Relaxed structures from a DFT study of Ir(C2H4)2Cp adsorbed on Ir(211) precovered with 5.5 H per nm²

They can include metastable forms and reference structures, such as a clean host or a free molecule. Learned potentials proposed many of the starting structures, and made any amorphous part.

A slab (C9H23Ir121), relaxed in rev-vdW-DF2 with the first 60 atoms held:
153
Lattice="13.643 0 0 -2.7286 13.3674 0 0 0 27.5" pbc="T T F"
Ir 6.822 0 6
Ir -0.273 1.337 6
Ir 6.276 2.674 6
Ir -0.819 4.01 6
Ir 5.73 5.347 6
Ir -1.364 6.684 6
Ir 5.184 8.02 6
Ir -1.91 9.357 6
Ir 4.639 10.694 6
Ir -2.456 12.031 6
Ir 2.183 0.446 6.788
Ir 8.732 1.782 6.788
Ir 1.637 3.119 6.788
Ir 8.186 4.456 6.788
Ir 1.091 5.792 6.788
Ir 7.64 7.129 6.788
Ir 0.546 8.466 6.788
Ir 7.094 9.803 6.788
Ir 0 11.139 6.788
Ir 6.549 12.476 6.788
Ir 11.187 0.891 7.575
Ir 4.093 2.228 7.575
Ir 10.642 3.565 7.575
Ir 3.547 4.901 7.575
Ir 10.096 6.238 7.575
Ir 3.002 7.575 7.575
Ir 9.55 8.912 7.575
Ir 2.456 10.248 7.575
Ir 9.004 11.585 7.575
Ir 1.91 12.922 7.575
Ir 0 0 8.363
Ir 6.549 1.337 8.363
Ir -0.546 2.674 8.363
Ir 6.003 4.01 8.363
Ir -1.091 5.347 8.363
Ir 5.457 6.684 8.363
Ir -1.637 8.02 8.363
Ir 4.912 9.357 8.363
Ir -2.183 10.694 8.363
Ir 4.366 12.031 8.363
Ir 9.004 0.446 9.151
Ir 1.91 1.782 9.151
Ir 8.459 3.119 9.151
Ir 1.364 4.456 9.151
Ir 7.913 5.792 9.151
Ir 0.819 7.129 9.151
Ir 7.367 8.466 9.151
Ir 0.273 9.803 9.151
Ir 6.822 11.139 9.151
Ir -0.273 12.476 9.151
Ir 4.366 0.891 9.938
Ir 10.914 2.228 9.938
Ir 3.82 3.565 9.938
Ir 10.369 4.901 9.938
Ir 3.274 6.238 9.938
Ir 9.823 7.575 9.938
Ir 2.729 8.912 9.938
Ir 9.277 10.248 9.938
Ir 2.183 11.585 9.938
Ir 8.732 12.922 9.938
Ir 6.799 0.006 10.71
Ir 13.352 1.334 10.704
Ir 6.25 2.662 10.722
Ir 12.795 4.004 10.709
Ir 5.707 5.348 10.71
Ir 12.251 6.682 10.711
Ir 5.162 8.01 10.701
Ir 11.711 9.359 10.715
Ir 4.617 10.688 10.714
Ir 11.172 12.031 10.705
Ir 2.146 0.446 11.472
Ir 8.691 1.765 11.482
Ir 1.604 3.114 11.467
Ir 8.144 4.45 11.47
Ir 1.055 5.794 11.466
Ir 7.611 7.13 11.477
Ir 0.512 8.467 11.476
Ir 7.065 9.788 11.492
Ir -0.029 11.141 11.473
Ir 6.511 12.466 11.486
Ir 11.174 0.885 12.27
Ir 4.101 2.248 12.264
Ir 10.646 3.565 12.272
Ir 3.554 4.913 12.262
Ir 10.109 6.253 12.274
Ir 3.005 7.582 12.271
Ir 9.537 8.909 12.277
Ir 2.455 10.246 12.287
Ir 9.003 11.582 12.26
Ir 1.929 12.91 12.268
Ir 13.087 2.673 13.098
Ir 6.032 4.014 13.135
Ir -1.089 5.348 13.101
Ir 5.459 6.684 13.085
Ir -1.596 8.035 13.138
Ir 4.914 9.322 13.086
Ir -2.185 10.701 13.114
Ir 4.364 12.015 13.112
Ir 10.886 13.363 13.086
Ir 6.541 1.336 13.324
Ir 1.834 1.817 13.813
Ir 8.473 3.149 13.773
Ir 1.311 4.456 13.776
Ir 7.91 5.799 13.783
Ir 0.813 7.129 13.78
Ir 0.268 9.834 13.792
Ir 6.791 11.124 13.821
Ir -0.337 12.448 13.807
Ir 8.961 0.408 13.884
Ir 7.326 8.446 13.916
Ir 4.225 0.882 14.504
Ir 3.703 3.574 14.526
Ir 3.17 6.213 14.532
Ir 10.853 2.218 14.553
Ir 10.298 4.88 14.557
Ir 9.774 7.558 14.583
Ir 2.655 8.918 14.631
Ir 9.21 10.254 14.55
Ir 2.153 11.647 14.579
Ir 8.659 12.902 14.555
H 5.449 3.829 14.814
H 11.537 7.93 14.81
H 2.288 0.499 15.032
Ir 4.647 10.541 15.405
C 6.835 1.328 15.532
H 3.549 7.584 15.522
H 11.626 0.968 15.607
H 11.095 3.651 15.607
H 9.459 11.686 15.611
H 3.75 4.974 15.68
H 10.345 6.263 15.701
H 9.822 8.997 15.677
C 7.925 0.324 15.767
H 7.071 2.366 15.81
H 5.879 7.682 16.034
C 6.701 8.412 15.967
C 5.553 0.801 16.091
C 4.515 12.439 16.315
C 3.035 12.707 16.31
H 8.719 0.682 16.442
H 7.562 8.006 16.525
C 6.304 9.765 16.51
H 7.141 10.482 16.463
C 2.269 9.319 16.697
H 1.493 10.088 16.813
H 5.091 1.381 16.907
H 1.907 8.365 17.108
C 3.631 9.729 17.147
H 2.451 12.257 17.126
H 4.912 12.198 17.317
H 4.204 8.86 17.493
H 6.006 9.682 17.57
H 3.654 10.515 17.92

A slab (C9H23Ir121), relaxed in rev-vdW-DF2 with the first 60 atoms held:
153
Lattice="13.643 0 0 -2.7286 13.3674 0 0 0 27.5" pbc="T T F"
Ir 6.822 0 6
Ir -0.273 1.337 6
Ir 6.276 2.674 6
Ir -0.819 4.01 6
Ir 5.73 5.347 6
Ir -1.364 6.684 6
Ir 5.184 8.02 6
Ir -1.91 9.357 6
Ir 4.639 10.694 6
Ir -2.456 12.031 6
Ir 2.183 0.446 6.788
Ir 8.732 1.782 6.788
Ir 1.637 3.119 6.788
Ir 8.186 4.456 6.788
Ir 1.091 5.792 6.788
Ir 7.64 7.129 6.788
Ir 0.546 8.466 6.788
Ir 7.094 9.803 6.788
Ir 0 11.139 6.788
Ir 6.549 12.476 6.788
Ir 11.187 0.891 7.575
Ir 4.093 2.228 7.575
Ir 10.642 3.565 7.575
Ir 3.547 4.901 7.575
Ir 10.096 6.238 7.575
Ir 3.002 7.575 7.575
Ir 9.55 8.912 7.575
Ir 2.456 10.248 7.575
Ir 9.004 11.585 7.575
Ir 1.91 12.922 7.575
Ir 0 0 8.363
Ir 6.549 1.337 8.363
Ir -0.546 2.674 8.363
Ir 6.003 4.01 8.363
Ir -1.091 5.347 8.363
Ir 5.457 6.684 8.363
Ir -1.637 8.02 8.363
Ir 4.912 9.357 8.363
Ir -2.183 10.694 8.363
Ir 4.366 12.031 8.363
Ir 9.004 0.446 9.151
Ir 1.91 1.782 9.151
Ir 8.459 3.119 9.151
Ir 1.364 4.456 9.151
Ir 7.913 5.792 9.151
Ir 0.819 7.129 9.151
Ir 7.367 8.466 9.151
Ir 0.273 9.803 9.151
Ir 6.822 11.139 9.151
Ir -0.273 12.476 9.151
Ir 4.366 0.891 9.938
Ir 10.914 2.228 9.938
Ir 3.82 3.565 9.938
Ir 10.369 4.901 9.938
Ir 3.274 6.238 9.938
Ir 9.823 7.575 9.938
Ir 2.729 8.912 9.938
Ir 9.277 10.248 9.938
Ir 2.183 11.585 9.938
Ir 8.732 12.922 9.938
Ir 6.794 0.005 10.713
Ir 13.351 1.334 10.703
Ir 6.25 2.662 10.722
Ir 12.796 4.004 10.705
Ir 5.707 5.35 10.703
Ir 12.25 6.678 10.709
Ir 5.162 8.011 10.701
Ir 11.707 9.353 10.71
Ir 4.617 10.69 10.716
Ir 11.167 12.028 10.704
Ir 2.142 0.437 11.469
Ir 8.697 1.763 11.478
Ir 1.601 3.111 11.458
Ir 8.154 4.452 11.454
Ir 1.057 5.789 11.455
Ir 7.611 7.137 11.481
Ir 0.507 8.462 11.474
Ir 7.061 9.796 11.503
Ir -0.039 11.133 11.467
Ir 6.51 12.466 11.494
Ir 11.186 0.884 12.278
Ir 4.104 2.239 12.273
Ir 10.648 3.563 12.269
Ir 3.558 4.908 12.252
Ir 10.108 6.249 12.273
Ir 3.001 7.591 12.289
Ir 9.536 8.908 12.281
Ir 2.449 10.26 12.276
Ir 9.002 11.583 12.268
Ir 1.923 12.897 12.281
Ir 0.022 0.009 13.126
Ir 13.096 2.672 13.104
Ir 6.011 4.018 13.106
Ir -1.082 5.333 13.107
Ir 5.46 6.675 13.08
Ir -1.603 8.019 13.132
Ir 4.918 9.331 13.096
Ir -2.161 10.696 13.128
Ir 4.355 12.032 13.105
Ir 6.54 1.355 13.286
Ir 1.886 1.795 13.784
Ir 8.451 3.159 13.761
Ir 1.329 4.447 13.776
Ir 7.888 5.789 13.775
Ir 0.808 7.095 13.776
Ir 0.258 9.817 13.771
Ir 6.784 11.133 13.838
Ir -0.28 12.46 13.784
Ir 8.964 0.423 13.861
Ir 7.309 8.445 13.92
Ir 4.223 0.864 14.506
Ir 10.834 2.235 14.549
Ir 3.713 3.558 14.51
Ir 10.287 4.876 14.549
Ir 3.192 6.192 14.541
Ir 9.752 7.537 14.578
Ir 2.65 8.884 14.56
Ir 9.193 10.236 14.574
Ir 8.646 12.908 14.582
Ir 2.163 11.584 14.744
H 11.497 7.925 14.808
H 10.93 10.598 14.816
H 10.405 13.25 14.801
Ir 4.656 10.617 15.39
C 6.854 1.417 15.48
H 11.071 3.652 15.618
H 3.955 4.98 15.613
H 3.49 7.591 15.556
C 7.938 0.409 15.735
H 11.405 0.96 15.688
H 7.097 2.461 15.738
H 10.315 6.254 15.703
H 9.676 8.936 15.715
H 9.108 11.614 15.736
H 5.821 7.615 15.98
C 6.627 8.364 15.955
C 5.576 0.918 16.071
H 1.735 9.093 16.294
C 4.537 12.539 16.311
H 8.732 0.779 16.404
C 3.052 12.844 16.367
H 7.489 7.956 16.511
C 2.143 10.159 16.457
C 6.189 9.679 16.555
H 7.029 10.387 16.64
H 5.116 1.543 16.854
H 1.274 10.609 16.968
C 3.482 10.108 17.115
H 4.964 12.313 17.304
H 2.518 12.498 17.258
H 3.739 9.099 17.464
H 5.788 9.503 17.568
H 3.64 10.827 17.929

A slab (C9H23Ir121), relaxed in rev-vdW-DF2 with the first 60 atoms held:
153
Lattice="13.643 0 0 -2.7286 13.3674 0 0 0 27.5" pbc="T T F"
Ir 6.822 0 6
Ir -0.273 1.337 6
Ir 6.276 2.674 6
Ir -0.819 4.01 6
Ir 5.73 5.347 6
Ir -1.364 6.684 6
Ir 5.184 8.02 6
Ir -1.91 9.357 6
Ir 4.639 10.694 6
Ir -2.456 12.031 6
Ir 2.183 0.446 6.788
Ir 8.732 1.782 6.788
Ir 1.637 3.119 6.788
Ir 8.186 4.456 6.788
Ir 1.091 5.792 6.788
Ir 7.64 7.129 6.788
Ir 0.546 8.466 6.788
Ir 7.094 9.803 6.788
Ir 0 11.139 6.788
Ir 6.549 12.476 6.788
Ir 11.187 0.891 7.575
Ir 4.093 2.228 7.575
Ir 10.642 3.565 7.575
Ir 3.547 4.901 7.575
Ir 10.096 6.238 7.575
Ir 3.002 7.575 7.575
Ir 9.55 8.912 7.575
Ir 2.456 10.248 7.575
Ir 9.004 11.585 7.575
Ir 1.91 12.922 7.575
Ir 0 0 8.363
Ir 6.549 1.337 8.363
Ir -0.546 2.674 8.363
Ir 6.003 4.01 8.363
Ir -1.091 5.347 8.363
Ir 5.457 6.684 8.363
Ir -1.637 8.02 8.363
Ir 4.912 9.357 8.363
Ir -2.183 10.694 8.363
Ir 4.366 12.031 8.363
Ir 9.004 0.446 9.151
Ir 1.91 1.782 9.151
Ir 8.459 3.119 9.151
Ir 1.364 4.456 9.151
Ir 7.913 5.792 9.151
Ir 0.819 7.129 9.151
Ir 7.367 8.466 9.151
Ir 0.273 9.803 9.151
Ir 6.822 11.139 9.151
Ir -0.273 12.476 9.151
Ir 4.366 0.891 9.938
Ir 10.914 2.228 9.938
Ir 3.82 3.565 9.938
Ir 10.369 4.901 9.938
Ir 3.274 6.238 9.938
Ir 9.823 7.575 9.938
Ir 2.729 8.912 9.938
Ir 9.277 10.248 9.938
Ir 2.183 11.585 9.938
Ir 8.732 12.922 9.938
Ir 6.795 0.006 10.713
Ir 13.351 1.333 10.702
Ir 6.25 2.662 10.723
Ir 12.794 4.004 10.71
Ir 5.706 5.35 10.703
Ir 12.249 6.682 10.709
Ir 5.163 8.009 10.701
Ir 11.708 9.352 10.708
Ir 4.616 10.691 10.717
Ir 11.168 12.027 10.704
Ir 2.142 0.436 11.47
Ir 8.698 1.766 11.481
Ir 1.6 3.111 11.457
Ir 8.154 4.45 11.454
Ir 1.05 5.789 11.466
Ir 7.61 7.134 11.481
Ir 0.512 8.463 11.462
Ir 7.061 9.799 11.497
Ir -0.038 11.132 11.468
Ir 6.51 12.466 11.492
Ir 11.187 0.883 12.277
Ir 4.103 2.237 12.272
Ir 10.644 3.563 12.277
Ir 3.556 4.91 12.252
Ir 10.108 6.248 12.274
Ir 3 7.592 12.289
Ir 9.539 8.91 12.276
Ir 2.448 10.26 12.276
Ir 9.001 11.582 12.269
Ir 1.925 12.897 12.283
Ir 0.023 0.009 13.126
Ir 13.096 2.665 13.103
Ir 6.016 4.022 13.111
Ir -1.06 5.344 13.131
Ir 5.456 6.676 13.077
Ir -1.631 8.024 13.11
Ir 4.922 9.33 13.097
Ir -2.159 10.69 13.131
Ir 4.355 12.03 13.105
Ir 6.536 1.352 13.283
Ir 1.889 1.794 13.787
Ir 8.45 3.159 13.763
Ir 1.348 4.44 13.777
Ir 7.889 5.792 13.775
Ir 0.804 7.121 13.775
Ir 0.245 9.799 13.769
Ir 6.787 11.133 13.837
Ir -0.281 12.458 13.783
Ir 8.96 0.421 13.859
Ir 7.309 8.448 13.914
Ir 4.221 0.863 14.506
Ir 3.722 3.558 14.512
Ir 3.191 6.196 14.541
Ir 10.823 2.22 14.553
Ir 10.293 4.892 14.577
Ir 9.736 7.545 14.556
Ir 2.652 8.889 14.561
Ir 9.203 10.226 14.573
Ir 8.645 12.906 14.582
Ir 2.16 11.583 14.742
H 12.066 5.244 14.797
H 10.942 10.617 14.812
H 10.404 13.253 14.8
Ir 4.659 10.615 15.391
C 6.853 1.414 15.479
H 3.966 4.987 15.607
H 3.495 7.592 15.555
C 7.937 0.407 15.733
H 11.396 0.955 15.698
H 7.095 2.459 15.734
H 10.881 3.592 15.693
H 10.33 6.304 15.701
H 9.797 8.94 15.687
H 9.108 11.611 15.732
H 5.841 7.614 15.985
C 6.641 8.369 15.952
C 5.575 0.915 16.071
H 1.738 9.087 16.298
C 4.536 12.537 16.31
H 8.73 0.778 16.402
C 3.051 12.84 16.364
H 7.513 7.97 16.501
C 2.148 10.153 16.456
C 6.197 9.681 16.554
H 7.034 10.393 16.64
H 5.117 1.539 16.856
H 1.278 10.607 16.963
C 3.486 10.105 17.117
H 4.962 12.314 17.304
H 2.517 12.494 17.254
H 3.745 9.097 17.465
H 5.797 9.503 17.567
H 3.642 10.825 17.93

A slab (C9H23Ir121), relaxed in rev-vdW-DF2 with the first 60 atoms held:
153
Lattice="13.643 0 0 -2.7286 13.3674 0 0 0 27.5" pbc="T T F"
Ir 6.822 0 6
Ir -0.273 1.337 6
Ir 6.276 2.674 6
Ir -0.819 4.01 6
Ir 5.73 5.347 6
Ir -1.364 6.684 6
Ir 5.184 8.02 6
Ir -1.91 9.357 6
Ir 4.639 10.694 6
Ir -2.456 12.031 6
Ir 2.183 0.446 6.788
Ir 8.732 1.782 6.788
Ir 1.637 3.119 6.788
Ir 8.186 4.456 6.788
Ir 1.091 5.792 6.788
Ir 7.64 7.129 6.788
Ir 0.546 8.466 6.788
Ir 7.094 9.803 6.788
Ir 0 11.139 6.788
Ir 6.549 12.476 6.788
Ir 11.187 0.891 7.575
Ir 4.093 2.228 7.575
Ir 10.642 3.565 7.575
Ir 3.547 4.901 7.575
Ir 10.096 6.238 7.575
Ir 3.002 7.575 7.575
Ir 9.55 8.912 7.575
Ir 2.456 10.248 7.575
Ir 9.004 11.585 7.575
Ir 1.91 12.922 7.575
Ir 0 0 8.363
Ir 6.549 1.337 8.363
Ir -0.546 2.674 8.363
Ir 6.003 4.01 8.363
Ir -1.091 5.347 8.363
Ir 5.457 6.684 8.363
Ir -1.637 8.02 8.363
Ir 4.912 9.357 8.363
Ir -2.183 10.694 8.363
Ir 4.366 12.031 8.363
Ir 9.004 0.446 9.151
Ir 1.91 1.782 9.151
Ir 8.459 3.119 9.151
Ir 1.364 4.456 9.151
Ir 7.913 5.792 9.151
Ir 0.819 7.129 9.151
Ir 7.367 8.466 9.151
Ir 0.273 9.803 9.151
Ir 6.822 11.139 9.151
Ir -0.273 12.476 9.151
Ir 4.366 0.891 9.938
Ir 10.914 2.228 9.938
Ir 3.82 3.565 9.938
Ir 10.369 4.901 9.938
Ir 3.274 6.238 9.938
Ir 9.823 7.575 9.938
Ir 2.729 8.912 9.938
Ir 9.277 10.248 9.938
Ir 2.183 11.585 9.938
Ir 8.732 12.922 9.938
Ir 13.341 1.334 10.703
Ir 6.25 2.666 10.712
Ir 12.8 4.006 10.703
Ir 5.703 5.346 10.714
Ir 12.254 6.682 10.717
Ir 5.16 8.017 10.71
Ir 11.705 9.347 10.724
Ir 4.612 10.688 10.709
Ir 11.159 12.027 10.713
Ir 4.065 13.362 10.705
Ir 2.149 0.442 11.457
Ir 8.703 1.782 11.461
Ir 1.601 3.115 11.464
Ir 8.152 4.452 11.472
Ir 1.061 5.794 11.487
Ir 7.614 7.13 11.463
Ir 0.522 8.447 11.489
Ir 7.06 9.802 11.468
Ir -0.036 11.132 11.466
Ir 6.52 12.471 11.464
Ir 11.194 0.915 12.292
Ir 4.101 2.232 12.274
Ir 10.65 3.578 12.292
Ir 3.556 4.901 12.273
Ir 10.092 6.251 12.281
Ir 2.991 7.571 12.272
Ir 9.55 8.906 12.302
Ir 2.467 10.247 12.274
Ir 9.006 11.591 12.266
Ir 1.92 12.929 12.265
Ir -0.001 0.008 13.116
Ir 6.557 1.33 13.118
Ir -0.538 2.672 13.071
Ir 6.042 4.008 13.133
Ir 12.546 5.35 13.099
Ir 5.461 6.692 13.114
Ir 12.002 8.023 13.148
Ir 4.895 9.354 13.116
Ir -2.156 10.704 13.136
Ir 4.364 12.038 13.1
Ir 8.971 0.457 13.776
Ir 1.878 1.78 13.777
Ir 8.461 3.082 13.784
Ir 1.365 4.437 13.779
Ir 7.891 5.793 13.762
Ir 7.313 8.446 13.783
Ir 0.258 9.844 13.759
Ir 6.745 11.178 13.787
Ir -0.297 12.494 13.778
Ir 0.736 7.148 13.985
Ir 3.228 6.209 14.547
Ir 2.105 11.597 14.546
Ir 8.611 12.923 14.543
Ir 4.271 0.864 14.551
Ir 10.917 2.296 14.612
Ir 3.743 3.539 14.58
Ir 10.232 4.896 14.606
Ir 9.738 7.574 14.604
Ir 2.722 8.909 14.584
Ir 9.195 10.282 14.565
H 5.515 3.893 14.798
H 10.93 10.505 14.823
H 7.491 9.85 15.068
H 3.67 7.663 15.501
H 0.249 4.097 15.615
Ir 12.316 6.231 15.567
H 2.994 10.385 15.559
H 2.32 13.014 15.628
H 11.25 0.85 15.692
H 4.293 2.245 15.7
H 3.803 4.966 15.695
H 9.25 11.698 15.687
C 0.673 7.947 15.989
H -0.012 8.802 16.118
C 12.088 3.069 16.233
C -0.664 4.294 16.237
H 1.727 8.373 16.237
H 12.746 2.216 16.479
C 8.979 6.732 16.482
H 7.892 6.792 16.544
C 9.715 5.445 16.663
H 1.112 6.009 16.832
C 0.329 6.779 16.825
C 9.866 7.831 16.753
H 11.326 3.131 17.033
H 9.172 4.599 17.099
H 9.543 8.823 17.07
C 11.152 7.27 17.194
H -0.283 4.423 17.266
C 11.029 5.843 17.264
H 11.837 7.866 17.795
H -0.011 6.997 17.85
H 11.527 5.233 18.017

A slab (C9H23Ir121), relaxed in rev-vdW-DF2 with the first 60 atoms held:
153
Lattice="13.643 0 0 -2.7286 13.3674 0 0 0 27.5" pbc="T T F"
Ir 6.822 0 6
Ir -0.273 1.337 6
Ir 6.276 2.674 6
Ir -0.819 4.01 6
Ir 5.73 5.347 6
Ir -1.364 6.684 6
Ir 5.184 8.02 6
Ir -1.91 9.357 6
Ir 4.639 10.694 6
Ir -2.456 12.031 6
Ir 2.183 0.446 6.788
Ir 8.732 1.782 6.788
Ir 1.637 3.119 6.788
Ir 8.186 4.456 6.788
Ir 1.091 5.792 6.788
Ir 7.64 7.129 6.788
Ir 0.546 8.466 6.788
Ir 7.094 9.803 6.788
Ir 0 11.139 6.788
Ir 6.549 12.476 6.788
Ir 11.187 0.891 7.575
Ir 4.093 2.228 7.575
Ir 10.642 3.565 7.575
Ir 3.547 4.901 7.575
Ir 10.096 6.238 7.575
Ir 3.002 7.575 7.575
Ir 9.55 8.912 7.575
Ir 2.456 10.248 7.575
Ir 9.004 11.585 7.575
Ir 1.91 12.922 7.575
Ir 0 0 8.363
Ir 6.549 1.337 8.363
Ir -0.546 2.674 8.363
Ir 6.003 4.01 8.363
Ir -1.091 5.347 8.363
Ir 5.457 6.684 8.363
Ir -1.637 8.02 8.363
Ir 4.912 9.357 8.363
Ir -2.183 10.694 8.363
Ir 4.366 12.031 8.363
Ir 9.004 0.446 9.151
Ir 1.91 1.782 9.151
Ir 8.459 3.119 9.151
Ir 1.364 4.456 9.151
Ir 7.913 5.792 9.151
Ir 0.819 7.129 9.151
Ir 7.367 8.466 9.151
Ir 0.273 9.803 9.151
Ir 6.822 11.139 9.151
Ir -0.273 12.476 9.151
Ir 4.366 0.891 9.938
Ir 10.914 2.228 9.938
Ir 3.82 3.565 9.938
Ir 10.369 4.901 9.938
Ir 3.274 6.238 9.938
Ir 9.823 7.575 9.938
Ir 2.729 8.912 9.938
Ir 9.277 10.248 9.938
Ir 2.183 11.585 9.938
Ir 8.732 12.922 9.938
Ir 13.346 1.332 10.713
Ir 6.251 2.67 10.715
Ir 12.798 4.008 10.712
Ir 5.703 5.342 10.714
Ir 12.252 6.679 10.716
Ir 5.157 8.016 10.715
Ir 11.705 9.353 10.716
Ir 4.612 10.689 10.715
Ir 11.163 12.026 10.711
Ir 4.065 13.364 10.715
Ir 2.149 0.448 11.485
Ir 8.696 1.775 11.464
Ir 1.604 3.104 11.484
Ir 8.152 4.45 11.464
Ir 1.06 5.784 11.463
Ir 7.608 7.123 11.463
Ir 0.515 8.46 11.46
Ir 7.063 9.796 11.462
Ir -0.031 11.133 11.46
Ir 6.516 12.47 11.463
Ir 11.196 0.893 12.277
Ir 4.083 2.229 12.281
Ir 10.649 3.567 12.277
Ir 3.558 4.902 12.271
Ir 10.108 6.24 12.277
Ir 3.012 7.578 12.274
Ir 9.562 8.915 12.277
Ir 2.467 10.251 12.274
Ir 9.014 11.586 12.277
Ir 1.919 12.927 12.271
Ir 6.549 1.34 13.12
Ir 13.087 2.683 13.087
Ir 6.007 4.011 13.121
Ir -1.085 5.352 13.124
Ir 5.464 6.686 13.118
Ir -1.631 8.022 13.121
Ir 4.918 9.36 13.121
Ir -2.174 10.693 13.123
Ir 4.371 12.033 13.118
Ir 10.91 13.353 13.089
Ir 8.967 0.439 13.778
Ir 8.421 3.114 13.777
Ir 1.34 4.466 13.777
Ir 7.88 5.787 13.779
Ir 0.787 7.125 13.779
Ir 7.334 8.461 13.779
Ir 0.241 9.797 13.778
Ir 6.786 11.131 13.778
Ir -0.294 12.459 13.775
Ir 1.859 1.773 13.884
Ir 4.3 0.865 14.554
Ir 10.81 2.208 14.551
Ir 3.749 3.566 14.553
Ir 10.268 4.884 14.554
Ir 3.183 6.227 14.552
Ir 9.722 7.556 14.552
Ir 2.633 8.893 14.551
Ir 9.177 10.227 14.554
Ir 2.091 11.562 14.552
Ir 8.627 12.902 14.553
H 0.198 1.044 15.64
H 11.513 0.959 15.644
H 4.525 2.321 15.6
H 11.001 3.639 15.628
H 3.965 4.998 15.617
H 10.47 6.314 15.625
H 3.388 7.656 15.622
H 9.923 8.989 15.626
H 2.84 10.326 15.623
H 9.369 11.663 15.627
H 2.342 13.001 15.612
C 1.062 1.619 16.027
H 0.088 3.657 16.269
C 0.809 2.93 16.644
H -0.38 13.307 16.863
C 1.98 0.959 16.971
C 1.718 3.137 17.711
C 2.435 1.918 17.925
H 10.412 12.234 17.92
H 11.793 3.159 17.97
Ir 0.244 1.447 18.232
H 1.836 4.057 18.279
H 11.146 1.52 18.472
C 11.946 2.257 18.569
H 3.204 1.757 18.677
C 10.347 12.928 18.765
H 9.35 12.998 19.211
H -1.207 12.677 19.334
C -2.15 13.173 19.573
C 12.708 2.33 19.773
H -0.52 3.285 20.104
H 0.468 0.08 20.624
H 12.49 1.634 20.588
